Relaxed surfaces of Hf2As (Pnnm)

Miller indices refer to the conventional cell with roughly a = 12.6 Å, b = 15.5 Å, c = 3.7 Å. A slab's termination, or an adsorbate's site, needn't be the most stable one. Unless it was free, the lattice is the bulk crystal's, which may come from another functional.

A (131) slab (48 As and 96 Hf atoms), relaxed in r2SCAN:
144
Lattice="12.9915 0 0 3.1194 18.6504 0 0 0 27.7532" pbc="T T F"
As 4.81 7.964 7.539
As 8.946 10.055 7.987
As 1.204 4.173 8.119
Hf 2.79 6.359 8.058
As 14.119 8.391 8.516
Hf 14.395 11.114 8.61
Hf 9.205 7.451 8.769
Hf 11.528 9.371 8.765
Hf 6.479 9.496 8.943
As 4.512 17.426 8.866
Hf 1.731 1.458 9.005
Hf 11.948 2.915 9.042
Hf 12.546 6.261 9.087
As 13.546 16.216 9.133
Hf 3.955 3.596 9.164
Hf 6.077 6.389 9.274
Hf 7.282 12.347 9.272
Hf 15.083 18.47 9.431
As 6.59 3.78 9.649
As 10.218 5.004 9.575
Hf 4.331 11.84 9.77
Hf 3.514 8.854 9.914
Hf 4.878 14.972 9.907
Hf 8.958 2.555 10.084
As 9.775 12.969 10.092
Hf 11.342 15.108 10.116
Hf 11.975 18.267 10.066
Hf 14.683 13.893 10.246
Hf 5.882 1.28 10.333
Hf 6.784 17.558 10.269
As 3.681 6.078 10.479
Hf 12.247 11.866 10.532
As 9.523 17.198 10.603
Hf 9.497 10.283 10.73
Hf 1.602 4.296 10.852
As 7.797 8.11 10.932
As 13.275 1.94 11.125
As 2.036 11.317 11.134
Hf 8.19 14.902 11.174
Hf 13.369 9.087 11.259
Hf 8.168 5.44 11.385
Hf 10.603 7.425 11.421
As 6.099 13.206 11.507
As 13.15 6.381 11.676
Hf 3.134 1.687 11.759
Hf 4.12 17.985 11.776
Hf 10.883 1.098 11.9
Hf 11.557 4.213 11.913
Hf 6.25 10.485 11.921
Hf 5.118 4.341 12.031
Hf 5.407 7.543 12.03
As 3.157 15.431 11.981
Hf 13.798 16.757 11.956
As 12.668 14.164 12.18
As 9.192 3.172 12.691
Hf 8.056 0.592 12.822
Hf 3.372 9.749 12.849
Hf 3.745 12.926 12.776
As 5.666 1.832 12.911
Hf 2.523 6.841 12.867
Hf 10.219 13.112 12.865
Hf 5.76 15.646 12.975
Hf 10.929 16.24 12.958
Hf 7.909 17.911 13.076
As 8.605 10.941 13.198
As 2.703 4.084 13.339
Hf 13.638 11.874 13.339
Hf 11.186 9.892 13.45
Hf 8.55 8.249 13.607
Hf 0.657 2.316 13.742
As 6.843 6.056 13.763
As 8.518 15.341 13.821
As 15.385 18.622 13.932
As 13.941 9.256 13.99
Hf 7.136 12.996 14.011
Hf 12.234 7.063 14.147
Hf 9.598 5.42 14.304
Hf 7.146 3.438 14.414
As 5.09 11.228 14.415
As 12.179 4.371 14.555
Hf 3.003 16.051 14.677
As 15.118 13.48 14.842
Hf 12.974 17.722 14.796
Hf 5.152 18.316 14.779
Hf 10.565 2.2 14.889
Hf 4.42 5.563 14.905
Hf 5.27 8.471 14.887
Hf 12.728 14.72 14.932
Hf 4.048 2.386 14.978
As 11.592 12.14 15.063
As 8.116 1.148 15.573
Hf 2.385 7.769 15.723
Hf 2.675 10.971 15.723
Hf 1.543 4.827 15.832
Hf 9.227 11.099 15.84
Hf 10.106 17.205 15.797
As 7.755 18.532 15.772
Hf 9.901 14.214 15.853
Hf 4.659 13.625 15.995
Hf 6.792 15.977 15.977
As 7.634 8.931 16.077
As 1.694 2.106 16.246
Hf 10.181 7.887 16.332
Hf 12.616 9.872 16.368
Hf 7.415 6.225 16.494
Hf 12.595 0.41 16.579
As 5.757 3.995 16.62
As 7.509 13.372 16.628
As 12.987 7.202 16.821
Hf 6.19 11.016 16.901
Hf 11.287 5.029 17.023
Hf 8.537 3.446 17.221
As 14.38 16.765 17.151
As 4.111 9.234 17.274
Hf 14.902 14.032 17.42
Hf 6.101 1.419 17.508
Hf 4.128 16.405 17.484
Hf 9.442 0.204 17.637
As 11.009 2.343 17.661
Hf 11.826 12.757 17.669
Hf 11.928 15.695 17.687
Hf 2.915 0.34 17.846
Hf 4.279 6.458 17.839
Hf 3.461 3.472 17.983
As 14.194 11.532 18.104
As 10.566 10.308 18.178
Hf 8.82 15.492 18.322
Hf 0.51 2.965 18.481
Hf 1.716 8.923 18.479
Hf 3.838 11.716 18.589
As 10.357 17.746 18.62
Hf 8.238 9.051 18.666
Hf 8.836 12.397 18.711
Hf 6.062 13.854 18.748
Hf 1.314 5.816 18.81
As 6.399 16.537 18.887
Hf 9.256 5.942 18.988
Hf 11.579 7.861 18.984
Hf 6.389 4.198 19.143
As 6.665 6.921 19.237
As 6.588 11.139 19.635
Hf 5.003 8.953 19.695
As 11.838 5.257 19.766
As 2.982 7.348 20.215

A (321) slab (48 As and 96 Hf atoms), relaxed in r2SCAN with the first 56 atoms held:
144
Lattice="16.6387 0 0 4.8712 16.3186 0 0 0 25.4932" pbc="T T F"
Hf 9.624 1.674 10.717
As 12.317 2.138 10.808
As 12.433 16.238 10.756
Hf 3.688 3.785 11.107
As 7.654 7.95 11.115
Hf 16.851 13.245 11.23
Hf 5.092 14.848 11.178
As 19.024 15.009 11.298
Hf 17.439 5.011 11.439
Hf 20.243 12.207 11.44
Hf 6.096 5.736 11.463
Hf 8.163 14.859 11.462
As 9.382 12.057 11.604
Hf 6.675 12.218 11.724
Hf 11.555 13.821 11.672
As 15.881 2.797 11.787
Hf 3.209 6.963 11.795
As 11.218 8.609 12.094
As 15.974 10.828 12.146
Hf 13.911 9.073 12.185
Hf 14.443 14.979 12.194
Hf 9.488 6.405 12.284
Hf 5.591 9.281 12.259
Hf 17.119 8.415 12.357
Hf 12.559 6.216 12.497
As 15.266 6.417 12.507
As 2.899 9.697 12.484
Hf 12.3 0.139 12.682
Hf 8.799 9.68 12.811
As 1.562 0.122 13.009
As 5.833 3.402 12.987
Hf 8.541 3.603 12.997
Hf 3.981 1.404 13.136
Hf 15.508 0.538 13.234
Hf 11.612 3.414 13.209
Hf 7.189 0.746 13.309
Hf 11.528 11.159 13.299
As 9.997 15.309 13.347
As 9.881 1.21 13.399
Hf 1.252 2.856 13.698
As 5.219 7.021 13.706
Hf 14.416 12.317 13.821
Hf 19.296 13.919 13.769
As 16.588 14.081 13.889
Hf 15.003 4.083 14.03
Hf 17.807 11.279 14.031
Hf 3.661 4.808 14.055
Hf 5.728 13.93 14.053
As 6.947 11.128 14.195
Hf 4.239 11.29 14.315
Hf 9.119 12.892 14.263
As 13.445 1.869 14.379
Hf 17.412 6.034 14.386
As 8.783 7.681 14.685
As 13.538 9.9 14.737
Hf 11.475 8.145 14.776
As 10.724 4.964 7.629
As 6.329 2.084 7.699
Hf 17.152 1.755 7.898
Hf 13.372 5.457 7.915
As 10.1 0.789 8.003
As 14.684 3.059 7.957
Hf 8.789 3.134 8.117
Hf 3.771 2.379 8.208
Hf 12.039 2.575 8.257
As 4.816 15.478 8.313
Hf 16.269 5.174 8.428
As 9.944 8.97 8.424
Hf 16.252 13.073 8.393
Hf 6.047 4.773 8.592
Hf 7.532 15.781 8.619
Hf 8.662 6.59 8.945
As 11.864 13.163 8.942
Hf 19.264 14.132 8.854
Hf 10.59 15.85 8.923
Hf 3.324 5.986 9.035
Hf 6.043 13.075 8.992
As 1.727 3.764 9.132
Hf 9.105 13.169 9.075
Hf 5.674 7.806 9.193
Hf 14.019 14.839 9.199
As 18.426 11.658 9.33
As 13.685 9.572 9.442
As 17.557 7.447 9.628
Hf 16.846 15.837 9.566
Hf 11.77 7.442 9.71
Hf 16.332 10.04 9.702
Hf 2.955 9.242 9.847
Hf 8.08 10.282 9.77
As 5.371 10.53 9.761
Hf 14.872 1.008 9.901
Hf 14.826 7.18 9.898
Hf 11.223 10.628 10.135
As 8.275 4.331 10.439
Hf 10.993 4.546 10.379
As 4.036 1.027 10.475
Hf 6.446 2.337 10.536
Hf 13.996 12.105 10.548
Hf 14.066 4.31 10.596
Hf 1.359 1.521 10.704
Hf 3.102 8.298 14.789
Hf 7.033 5.509 14.897
Hf 11.975 14.032 14.945
Hf 14.653 7.481 14.957
As 17.063 8.792 15.018
Hf 10.107 5.273 15.114
As 12.824 5.488 15.054
Hf 14.748 15.509 15.358
Hf 1.506 0.577 15.646
Hf 6.274 2.639 15.595
Hf 6.228 8.811 15.592
As 20.6 15.607 15.732
Hf 17.891 15.855 15.723
Hf 9.329 2.377 15.783
Hf 9.638 16.097 15.791
As 3.542 2.371 15.865
Hf 9.125 10.301 15.927
As 7.414 0.247 16.052
As 7.545 14.48 16.164
Hf 15.426 2.013 16.301
Hf 11.951 11.299 16.294
As 2.734 6.055 16.361
Hf 16.866 12.968 16.418
Hf 12.437 3.229 16.548
Hf 17.775 3.833 16.458
Hf 19.927 13.063 16.501
Hf 15.381 10.288 16.57
Hf 6.706 12.005 16.639
As 14.107 12.975 16.551
Hf 15.053 5.046 16.901
Hf 18.438 10.356 16.874
As 11.156 0.849 17.069
Hf 4.83 4.644 17.065
Hf 9.719 13.064 17.101
Hf 9.06 7.244 17.236
As 4.516 10.66 17.18
Hf 17.328 7.44 17.285
Hf 12.311 6.685 17.376
As 6.415 6.76 17.536
As 10.999 9.03 17.491
Hf 7.727 4.362 17.578
Hf 3.947 8.063 17.595
As 14.77 7.735 17.794
As 10.375 4.855 17.864

A (031) slab (48 As and 96 Hf atoms), relaxed in r2SCAN:
144
Lattice="12.4607 0 0 0 18.9095 0 0 0 27.7628" pbc="T T F"
As 5.72 8.684 7.487
As 0.51 18.139 7.487
Hf 4.141 6.773 8.361
Hf 2.09 16.228 8.361
Hf 11.469 1.069 8.736
As 3.121 4.314 8.662
Hf 7.222 10.524 8.736
As 3.109 13.769 8.662
Hf 11.12 4.03 8.894
Hf 7.443 7.247 8.879
Hf 7.571 13.485 8.894
Hf 11.248 16.701 8.879
As 8.571 4.842 9.008
As 10.12 14.297 9.008
Hf 5.941 4.26 9.077
Hf 0.29 13.715 9.077
As 2.264 8.453 9.255
As 3.966 17.907 9.255
Hf 4.144 1.741 9.354
Hf 2.087 11.196 9.354
Hf 8.37 2.231 9.71
Hf 10.321 11.686 9.71
As 9.355 9.092 9.769
As 9.336 18.547 9.769
Hf 1.14 2.921 9.946
Hf 5.09 12.376 9.946
Hf 1.209 6.049 10.059
Hf 12.156 8.979 10.057
Hf 4.815 9.324 10.124
Hf 5.022 15.503 10.059
Hf 6.536 18.434 10.057
Hf 1.415 18.779 10.124
As 5.517 6.625 10.581
Hf 10.154 6.607 10.578
As 0.713 16.079 10.581
Hf 8.537 16.061 10.578
Hf 3.91 4.537 11.306
Hf 2.321 13.991 11.306
As 11.82 4.608 11.37
As 6.872 14.063 11.37
Hf 11.16 1.939 11.619
Hf 7.531 11.394 11.619
As 3.011 2.014 11.721
Hf 5.985 2.175 11.743
Hf 7.561 5.155 11.682
Hf 7.342 8.368 11.712
As 3.22 11.468 11.721
Hf 0.245 11.63 11.743
Hf 11.13 14.61 11.682
Hf 11.349 17.823 11.712
Hf 1.975 9.019 12.134
Hf 4.255 18.473 12.134
As 8.679 2.747 12.277
As 10.012 12.202 12.277
Hf 8.252 0.059 12.543
As 2.371 6.349 12.511
Hf 10.439 9.514 12.543
As 3.86 15.803 12.511
Hf 12.168 6.936 12.942
Hf 6.523 16.391 12.942
Hf 1.08 0.724 13.06
Hf 1.288 3.921 13.096
As 9.284 7.079 13.097
Hf 5.15 10.178 13.06
Hf 4.943 13.376 13.096
As 9.407 16.533 13.097
Hf 4.839 7.173 13.185
Hf 1.391 16.628 13.185
As 5.568 4.471 13.455
Hf 10.199 4.549 13.543
As 0.663 13.926 13.455
Hf 8.492 14.004 13.543
Hf 3.968 2.384 14.22
Hf 2.262 11.838 14.22
As 11.798 2.462 14.308
As 6.893 11.916 14.308
Hf 7.621 9.215 14.578
Hf 11.07 18.67 14.578
Hf 7.518 3.012 14.667
Hf 7.311 6.21 14.703
As 3.177 9.309 14.666
Hf 11.173 12.467 14.667
Hf 11.381 15.664 14.703
As 3.054 18.764 14.666
Hf 0.293 9.451 14.821
Hf 5.937 18.906 14.821
Hf 2.021 6.874 15.22
Hf 4.209 16.329 15.22
As 8.601 0.584 15.252
As 10.09 10.039 15.252
As 2.448 4.186 15.486
As 3.782 13.64 15.486
Hf 10.485 7.369 15.629
Hf 8.206 16.824 15.629
Hf 12.216 4.758 16.019
As 9.241 4.919 16.041
Hf 6.475 14.212 16.019
As 9.45 14.374 16.041
Hf 1.33 1.778 16.081
Hf 4.93 4.994 16.144
Hf 5.119 8.02 16.051
Hf 4.9 11.233 16.081
Hf 1.301 14.449 16.144
Hf 1.112 17.475 16.051
As 5.589 2.325 16.392
As 0.641 11.78 16.392
Hf 10.14 2.397 16.457
Hf 8.551 11.851 16.457
Hf 3.923 0.326 17.185
As 11.747 0.308 17.182
Hf 2.307 9.781 17.185
As 6.944 9.763 17.182
Hf 7.645 7.063 17.639
Hf 11.046 16.518 17.639
Hf 7.439 0.884 17.703
Hf 0.305 7.409 17.706
Hf 11.252 10.339 17.703
Hf 5.925 16.863 17.706
Hf 7.371 4.012 17.817
Hf 11.32 13.467 17.817
As 3.106 7.295 17.994
As 3.124 16.75 17.994
Hf 2.14 4.702 18.053
Hf 4.091 14.157 18.053
Hf 10.374 5.192 18.409
Hf 8.317 14.647 18.409
As 10.197 7.935 18.508
As 8.495 17.39 18.508
Hf 12.171 2.673 18.686
Hf 6.52 12.127 18.686
As 2.34 2.091 18.754
As 3.89 11.546 18.754
Hf 4.889 2.903 18.869
Hf 5.018 9.141 18.884
Hf 1.341 12.358 18.869
Hf 1.213 18.596 18.884
Hf 5.239 5.864 19.027
Hf 0.992 15.319 19.027
As 9.352 2.619 19.101
As 9.34 12.074 19.101
Hf 10.371 0.16 19.402
Hf 8.32 9.614 19.402
As 6.741 7.704 20.275
As 11.95 17.159 20.275

A (010) slab (12 As and 24 Hf atoms), relaxed in r2SCAN with the first 13 atoms held:
36
Lattice="3.6754 0 0 0 12.4607 0 0 0 29.5054" pbc="T T F"
Hf 1.838 10.551 12.358
Hf 1.838 5.174 13.158
Hf 0 7.648 13.264
As 0 3.185 13.351
Hf 0 0.32 13.625
As 0 10.097 14.324
Hf 1.838 2.337 15.181
As 1.838 6.964 15.275
Hf 0 4.995 15.743
Hf 1.838 11.225 15.963
As 0 0.733 16.431
Hf 0 8.568 16.525
As 1.838 3.866 17.382
Hf 0 3.78 7.636
As 0 11.742 7.629
Hf 1.838 1.146 8.143
Hf 0 7.572 8.417
As 1.838 5.523 8.585
Hf 1.838 10.113 8.77
As 0 2.332 9.758
Hf 0 12.125 10.434
Hf 0 4.795 10.727
As 0 9.298 10.69
Hf 1.838 7.292 10.834
Hf 1.838 1.909 11.698
Hf 1.838 6.539 18.076
As 1.838 9.46 18.329
Hf 1.838 1.43 18.482
Hf 0 11.438 18.601
Hf 0 4.307 19.373
Hf 0 8.139 19.997
Hf 0 1.031 20.922
As 1.838 3.042 20.989
Hf 1.838 10.861 20.973
Hf 1.838 5.96 21.156
As 1.838 8.452 22.019

A (311) slab (48 As and 96 Hf atoms), relaxed in r2SCAN with the first 57 atoms held:
144
Lattice="15.7956 0 0 -2.5656 16.4397 0 0 0 25.8669" pbc="T T F"
As 9.363 16.201 11.098
Hf 11.688 2.463 11.189
Hf 13.087 11.66 11.195
Hf 2.08 13.451 11.166
As 1.465 16.095 11.189
As 7.581 0.831 11.297
Hf -0.767 9.202 11.431
Hf 2.404 10.393 11.406
Hf 1.823 1.186 11.668
As 0.18 3.378 11.756
As 9.271 9.515 11.837
Hf 0.207 6.107 11.909
Hf -0.861 14.36 11.948
Hf 5.241 2.043 12.009
Hf 2.909 4.117 11.981
As 0.021 11.773 11.96
Hf 6.045 5.091 12.133
Hf 3.713 7.165 12.105
Hf 8.747 3.101 12.205
Hf 7.25 11.288 12.166
As 6.368 13.875 12.154
As 12.913 16.133 12.277
As 8.774 5.831 12.358
Hf 7.131 8.022 12.446
Hf 9.721 0.006 12.683
Hf 3.984 15.254 12.707
As 1.373 8.377 12.816
Hf 13.061 6.745 12.924
As 4.923 9.553 12.925
Hf 4.308 12.197 12.948
Hf 9.097 13.987 12.919
As 12.821 9.447 13.016
Hf 13.592 3.719 13.203
Hf 10.756 11.324 13.242
Hf 13.138 0.216 13.581
Hf 10.302 7.82 13.621
As 11.073 2.093 13.807
As 3.176 1.987 13.899
Hf 10.833 4.795 13.899
Hf 12.232 13.992 13.904
Hf 1.225 15.783 13.875
As 6.725 3.163 14.007
Hf -1.622 11.533 14.14
Hf 1.549 12.725 14.116
Hf 0.968 3.517 14.377
As -0.675 5.709 14.465
As 8.416 11.847 14.546
Hf -0.648 8.438 14.618
Hf 0.849 0.252 14.657
Hf 4.385 4.375 14.718
Hf 2.054 6.449 14.691
As -0.834 14.104 14.669
Hf 5.189 7.423 14.842
Hf 2.858 9.497 14.814
Hf 7.892 5.433 14.914
Hf 6.394 13.619 14.875
As 5.512 16.207 14.863
Hf 14.564 2.076 7.589
As 14.836 4.747 7.553
Hf 10.952 9.398 7.738
Hf 12.673 6.58 8.034
Hf 12.502 15.644 8.235
Hf 11.895 3.201 8.337
As 10.33 13.847 8.315
Hf 12.412 0.196 8.422
Hf 12.389 11.945 8.356
As 2.115 13.64 8.366
Hf 13.831 9.325 8.528
Hf 2.976 11.123 8.526
As 5.927 15.079 8.479
As 1.139 1.123 8.745
Hf 0.006 6.86 8.838
As 10.081 7.092 8.865
As 0.82 9.493 8.884
Hf 3.204 8.241 9.123
Hf 0.172 15.315 9.05
Hf 3.829 1.865 9.341
Hf 1.099 3.757 9.257
Hf -0.058 12.002 9.301
Hf 6.815 2.725 9.422
As 7.248 11.486 9.38
Hf 3.516 16.021 9.377
As 9.497 3.44 9.547
Hf 8.203 8.946 9.548
Hf 9.665 0.73 9.595
Hf 4.645 4.753 9.564
As -1.962 13.829 9.565
Hf 7.927 5.652 9.831
As 5.809 7.35 9.908
Hf 7.997 14.106 9.892
Hf 4.903 13.067 9.997
As 2.237 5.998 10.051
Hf 9.947 11.593 10.064
Hf 13.922 4.376 10.179
Hf 5.177 10.009 10.229
As 13.686 7.1 10.403
Hf 14.434 1.351 10.489
Hf 11.583 8.914 10.579
Hf 11.121 5.478 10.846
Hf 11.42 14.311 10.865
As 14.636 2.009 14.932
As 7.921 8.182 15.02
Hf 6.268 10.374 15.169
Hf 5.713 1.163 15.429
As 0.551 10.713 15.511
Hf 8.895 2.409 15.575
As 4.065 11.891 15.605
Hf 8.32 16.318 15.641
Hf 12.182 8.995 15.687
Hf 3.444 14.541 15.709
Hf 12.813 5.975 15.928
Hf 9.974 13.754 15.895
As 11.897 11.69 16.008
Hf 12.37 2.664 16.202
Hf 9.315 10.145 16.365
Hf 2.916 1.5 16.602
As 10.299 4.533 16.55
Hf 11.357 16.333 16.588
As 5.802 5.528 16.739
Hf 9.899 7.187 16.671
Hf 13.319 13.898 16.781
Hf 0.601 14.897 16.801
As 2.271 4.189 16.867
Hf 0.131 5.917 17.009
Hf 0.007 2.597 17.209
Hf 3.418 6.819 17.237
Hf -1.48 10.831 17.161
As 14.285 8.136 17.261
As 7.696 14.278 17.348
Hf 1.234 8.842 17.417
Hf 2.018 12.002 17.449
As 0.76 0.028 17.459
Hf 6.985 7.775 17.479
Hf 4.25 9.678 17.5
Hf 5.588 15.895 17.454
Hf 4.897 3.255 17.729
Hf 5.573 12.636 17.68
As 7.27 1.995 17.815
As 13.901 4.291 17.796
Hf 8.014 4.667 17.817
As 6.966 10.357 17.953
Hf 5.155 0.325 18.248
As -0.446 12.927 18.343
As 3.588 14.261 18.503

A (321) slab (48 As and 96 Hf atoms), relaxed in r2SCAN with the first 54 atoms held:
144
Lattice="16.6387 0 0 4.8712 16.3186 0 0 0 25.236" pbc="T T F"
As 5.126 13.452 10.627
As 9.881 15.671 10.679
Hf 13.02 0.999 10.978
As 16.986 5.164 10.986
Hf 14.424 12.062 11.05
Hf 9.544 10.459 11.102
As 11.717 12.224 11.17
Hf 10.132 2.226 11.31
Hf 15.428 2.951 11.335
Hf 12.936 9.422 11.311
Hf 17.495 12.073 11.334
As 18.714 9.271 11.475
Hf 4.248 11.035 11.543
Hf 16.007 9.433 11.595
As 8.574 0.012 11.659
Hf 12.541 4.177 11.667
As 3.911 5.824 11.966
As 8.667 8.043 12.017
Hf 6.604 6.288 12.056
Hf 14.923 6.495 12.13
Hf 7.136 12.193 12.066
Hf 2.181 3.619 12.156
Hf 9.812 5.629 12.229
Hf 5.252 3.43 12.368
As 7.959 3.631 12.378
As 12.231 6.911 12.355
Hf 9.864 13.672 12.554
Hf 18.131 6.894 12.682
As 15.165 0.616 12.858
Hf 1.234 0.817 12.868
As 15.765 13.655 12.881
Hf 18.184 14.937 13.007
Hf 4.305 0.628 13.08
Hf 13.072 14.071 13.106
Hf 4.221 8.373 13.17
As 19.329 12.524 13.219
Hf 4.753 14.279 13.18
As 7.445 14.743 13.27
Hf 10.584 0.071 13.569
As 14.551 4.236 13.577
Hf 11.989 11.134 13.641
Hf 7.109 9.531 13.693
As 9.282 11.295 13.761
Hf 7.696 1.297 13.901
Hf 12.993 2.022 13.926
Hf 10.5 8.493 13.902
Hf 15.06 11.145 13.925
As 16.278 8.343 14.066
Hf 18.451 10.107 14.134
Hf 13.571 8.504 14.186
Hf 10.105 3.248 14.258
As 11.009 15.402 14.25
As 1.476 4.895 14.557
As 6.231 7.114 14.609
As 3.394 2.199 7.506
As 20.552 15.623 7.573
Hf 6.027 2.696 7.8
Hf 6.683 8.976 7.833
As 7.242 0.297 7.872
As 7.65 14.251 7.895
Hf 1.493 0.342 7.978
Hf 9.179 10.417 8.057
Hf 18.058 16.031 8.144
Hf 9.524 16.115 8.125
Hf 8.928 2.294 8.306
As 2.645 6.192 8.292
Hf 16.967 12.964 8.423
Hf 15.382 1.988 8.469
As 14.303 13.225 8.539
Hf 12.135 11.52 8.707
Hf 1.352 3.81 8.816
As 4.523 10.348 8.758
Hf 19.936 13.098 8.767
Hf 12.662 3.17 8.915
Hf 15.398 10.348 8.871
As 11.054 0.942 8.995
Hf 18.424 10.397 8.966
Hf 6.819 11.882 9.049
Hf 14.998 5.031 9.076
As 11.191 8.97 9.18
As 6.361 6.761 9.312
As 10.246 4.695 9.475
Hf 9.004 7.379 9.463
Hf 9.584 13.057 9.476
Hf 4.451 4.639 9.598
Hf 17.407 7.494 9.63
As 14.707 7.77 9.632
Hf 12.279 6.493 9.708
Hf 7.538 4.378 9.772
Hf 12.322 14.61 9.806
Hf 3.929 7.854 9.989
As 0.954 1.535 10.303
Hf 3.663 1.761 10.261
As 18.216 14.548 10.334
Hf 20.634 15.865 10.419
Hf 6.742 1.533 10.474
Hf 15.54 15.007 10.492
Hf 7.179 15.203 10.549
Hf 6.63 9.337 10.684
Hf 4.727 11.229 14.552
Hf 4.178 5.364 14.687
Hf 12.456 5.559 14.744
Hf 16.382 2.714 14.762
Hf 7.362 4.702 14.817
As 5.531 2.713 14.933
As 9.78 6.018 14.902
Hf 2.823 2.487 14.975
Hf 7.428 12.713 15.247
Hf 15.674 5.956 15.43
Hf 15.717 14.073 15.528
Hf 20.458 16.188 15.464
As 13.289 12.796 15.604
Hf 10.589 13.072 15.606
Hf 6.906 15.927 15.638
Hf 18.412 7.509 15.76
Hf 18.992 13.187 15.773
As 17.75 15.871 15.761
As 4.996 13.806 15.924
As 16.805 11.596 16.056
As 12.07 3.305 16.241
Hf 4.537 8.685 16.187
Hf 12.997 15.535 16.16
Hf 10.462 1.078 16.321
Hf 9.572 10.169 16.27
Hf 5.133 0.438 16.42
Hf 12.598 10.218 16.365
Hf 8.06 7.469 16.469
Hf 15.86 9.046 16.529
As 6.834 10.218 16.478
As 13.693 7.341 16.697
Hf 7.742 2.259 16.767
Hf 11.029 7.602 16.813
Hf 14.196 1.954 16.93
As 8.712 14.374 16.944
Hf 1.833 4.451 17.111
Hf 9.938 4.535 17.092
Hf 18.816 10.149 17.179
Hf 4.993 3.906 17.258
As 3.707 6.316 17.341
Hf 17.098 1.552 17.436
As 15.882 3.95 17.364
Hf 4.674 11.59 17.403
As 3.091 2.049 17.73
As 7.444 4.944 17.663

A (120) slab (24 As and 48 Hf atoms), relaxed in r2SCAN with the first 28 atoms held:
72
Lattice="3.6754 0 0 0 29.2758 0 0 0 27.8187" pbc="T T F"
Hf 1.838 2.219 11.655
As 1.838 8.467 11.777
Hf 1.838 18.09 11.755
As 0 23.224 11.851
Hf 1.838 28.019 11.888
Hf 1.838 25.018 12.73
As 0 0.537 12.768
As 1.838 15.294 12.841
Hf 1.838 5.671 12.864
Hf 1.838 21.542 12.964
As 0 19.521 13.186
Hf 1.838 10.763 13.514
Hf 0 13.325 13.606
Hf 0 8.228 13.78
Hf 0 3.12 14.039
Hf 0 16.886 14.049
Hf 0 27.069 14.119
Hf 0 23.509 14.836
Hf 1.838 0.739 14.871
As 0 5.772 14.851
Hf 1.838 19.048 15.257
As 1.838 12.68 15.518
As 1.838 25.431 15.472
As 1.838 21.689 15.639
As 1.838 8.938 15.685
Hf 1.838 15.32 15.9
Hf 1.838 4.353 16.287
Hf 0 10.859 16.321
Hf 0 6.328 7.58
Hf 0 16.634 7.664
Hf 0 21.706 7.654
As 0 24.261 8.199
Hf 1.838 19.334 8.346
Hf 0 12.951 8.619
Hf 1.838 8.372 8.743
As 1.838 14.912 8.722
As 1.838 2.117 8.969
As 1.838 11.061 8.999
As 1.838 27.662 9.159
Hf 1.838 4.722 9.416
Hf 0 0.292 9.803
As 0 17.97 9.821
Hf 1.838 22.983 9.775
Hf 0 25.97 10.229
Hf 0 6.892 10.551
Hf 0 20.621 10.554
Hf 0 15.531 10.831
Hf 0 10.453 10.976
Hf 1.838 13.03 11.073
As 0 4.252 11.465
As 0 28.597 16.376
Hf 0 1.986 17.124
Hf 0 7.265 17.073
Hf 0 17.516 17.143
Hf 0 26.13 17.372
Hf 0 21.052 17.519
Hf 1.838 23.597 17.635
Hf 1.838 12.856 18.15
As 0 14.909 18.153
As 0 4.544 18.31
As 1.838 19.168 18.26
Hf 1.838 28.853 18.384
Hf 1.838 9.343 18.508
As 0 11.168 19.131
Hf 1.838 6.266 19.247
Hf 1.838 2.849 19.423
Hf 1.838 16.614 19.402
As 1.838 26.084 19.375
As 0 0.936 19.797
Hf 1.838 21.498 19.932
Hf 0 24.076 19.896
Hf 0 18.926 20.271
